Relaxed surfaces of Rh3Nb4O14 (P42/mnm)

Miller indices refer to the conventional cell with roughly a = 4.7 Å, c = 21.1 Å. A slab's termination, or an adsorbate's site, needn't be the most stable one. Unless it was free, the lattice is the bulk crystal's, which may come from another functional.

A (110) slab (32 Nb, 112 O and 24 Rh atoms), relaxed in r2SCAN:
168
Lattice="6.701 0 0 0 21.1251 0 0 0 27.5619" pbc="T T F"
O 0 0 7.321
O 0 6.012 7.255
O 0 15.113 7.255
O 0 3.021 7.397
O 0 18.104 7.397
O 0 9.027 7.488
O 0 12.098 7.488
Nb 0 1.542 8.447
Nb 0 7.419 8.394
Nb 0 13.706 8.394
Nb 0 19.583 8.447
O 2.061 1.614 8.568
O 4.64 1.614 8.568
O 2.059 7.641 8.577
O 4.642 7.641 8.577
O 2.059 13.484 8.577
O 4.642 13.484 8.577
O 2.061 19.511 8.568
O 4.64 19.511 8.568
Rh 3.35 0 8.737
O 2.019 4.451 8.654
O 4.682 4.451 8.654
Rh 0 4.564 8.677
Rh 3.35 6.011 8.736
Rh 0 10.563 8.727
O 2.099 10.563 8.666
O 4.602 10.563 8.666
Rh 3.35 15.114 8.736
Rh 0 16.561 8.677
O 2.019 16.674 8.654
O 4.682 16.674 8.654
Nb 3.35 3.086 8.972
Nb 3.35 8.992 9.014
Nb 3.35 12.133 9.014
Nb 3.35 18.039 8.972
O 0 0 9.902
O 0 2.97 10.019
O 0 6.164 9.968
O 0 14.961 9.968
O 0 18.155 10.019
O 0 9.042 10.11
O 0 12.083 10.11
O 3.35 3.028 10.835
O 3.35 6.11 10.809
O 3.35 15.015 10.809
O 3.35 18.097 10.835
O 3.35 0 10.851
O 3.35 8.999 10.851
O 3.35 12.126 10.851
Rh 0 0 11.937
Nb 0 3.093 11.958
Rh 0 5.994 11.961
Nb 0 9.025 11.974
Nb 0 12.101 11.974
Rh 0 15.131 11.961
Nb 0 18.032 11.958
O 1.348 1.548 12.052
O 5.353 1.548 12.052
O 1.356 4.461 12.059
O 5.345 4.461 12.059
O 1.347 7.555 12.113
O 5.354 7.555 12.113
O 1.289 10.563 12.14
O 5.412 10.563 12.14
O 1.347 13.57 12.113
O 5.354 13.57 12.113
O 1.356 16.664 12.059
O 5.345 16.664 12.059
O 1.348 19.577 12.052
O 5.353 19.577 12.052
Nb 3.35 1.432 12.222
Rh 3.35 4.557 12.182
Rh 3.35 10.563 12.187
Rh 3.35 16.568 12.182
Nb 3.35 19.693 12.222
Nb 3.35 7.339 12.283
Nb 3.35 13.786 12.283
O 3.35 8.976 13.427
O 3.35 12.149 13.427
O 3.35 2.964 13.497
O 3.35 18.162 13.497
O 3.35 0 13.593
O 3.35 6.009 13.598
O 3.35 15.116 13.598
O 0 0 13.969
O 0 6.009 13.964
O 0 15.116 13.964
O 0 2.964 14.065
O 0 8.976 14.135
O 0 12.149 14.135
O 0 18.162 14.065
Nb 0 1.432 15.34
Nb 0 7.339 15.279
Nb 0 13.786 15.279
Nb 0 19.693 15.34
Rh 0 4.557 15.38
O 2.003 7.555 15.449
O 4.698 7.555 15.449
Rh 0 10.563 15.374
O 2.061 10.563 15.422
O 4.64 10.563 15.422
O 2.003 13.57 15.449
O 4.698 13.57 15.449
Rh 0 16.568 15.38
O 2.003 1.548 15.51
O 4.698 1.548 15.51
O 1.994 4.461 15.502
O 4.706 4.461 15.502
O 1.994 16.664 15.502
O 4.706 16.664 15.502
O 2.003 19.577 15.51
O 4.698 19.577 15.51
Rh 3.35 0 15.625
Nb 3.35 3.093 15.604
Rh 3.35 5.994 15.601
Nb 3.35 9.025 15.588
Nb 3.35 12.101 15.588
Rh 3.35 15.131 15.601
Nb 3.35 18.032 15.604
O 0 0 16.71
O 0 3.028 16.727
O 0 8.999 16.711
O 0 12.126 16.711
O 0 18.097 16.727
O 0 6.11 16.753
O 0 15.015 16.753
O 3.35 2.97 17.543
O 3.35 9.042 17.452
O 3.35 12.083 17.452
O 3.35 18.155 17.543
O 3.35 6.164 17.594
O 3.35 14.961 17.594
O 3.35 0 17.66
Nb 0 8.992 18.547
Nb 0 12.133 18.547
Nb 0 3.086 18.589
Nb 0 18.039 18.589
Rh 0 0 18.825
Rh 0 6.011 18.825
Rh 3.35 10.563 18.835
Rh 0 15.114 18.825
O 1.331 4.451 18.908
O 5.37 4.451 18.908
Rh 3.35 4.564 18.885
O 1.251 10.563 18.896
O 5.45 10.563 18.896
Rh 3.35 16.561 18.885
O 1.331 16.674 18.908
O 5.37 16.674 18.908
O 1.29 1.614 18.994
O 5.411 1.614 18.994
O 1.291 7.641 18.985
O 5.41 7.641 18.985
O 1.291 13.484 18.985
O 5.41 13.484 18.985
O 1.29 19.511 18.994
O 5.411 19.511 18.994
Nb 3.35 1.542 19.115
Nb 3.35 19.583 19.115
Nb 3.35 7.419 19.168
Nb 3.35 13.706 19.168
O 3.35 9.027 20.074
O 3.35 12.098 20.074
O 3.35 0 20.241
O 3.35 3.021 20.164
O 3.35 18.104 20.164
O 3.35 6.012 20.307
O 3.35 15.113 20.307
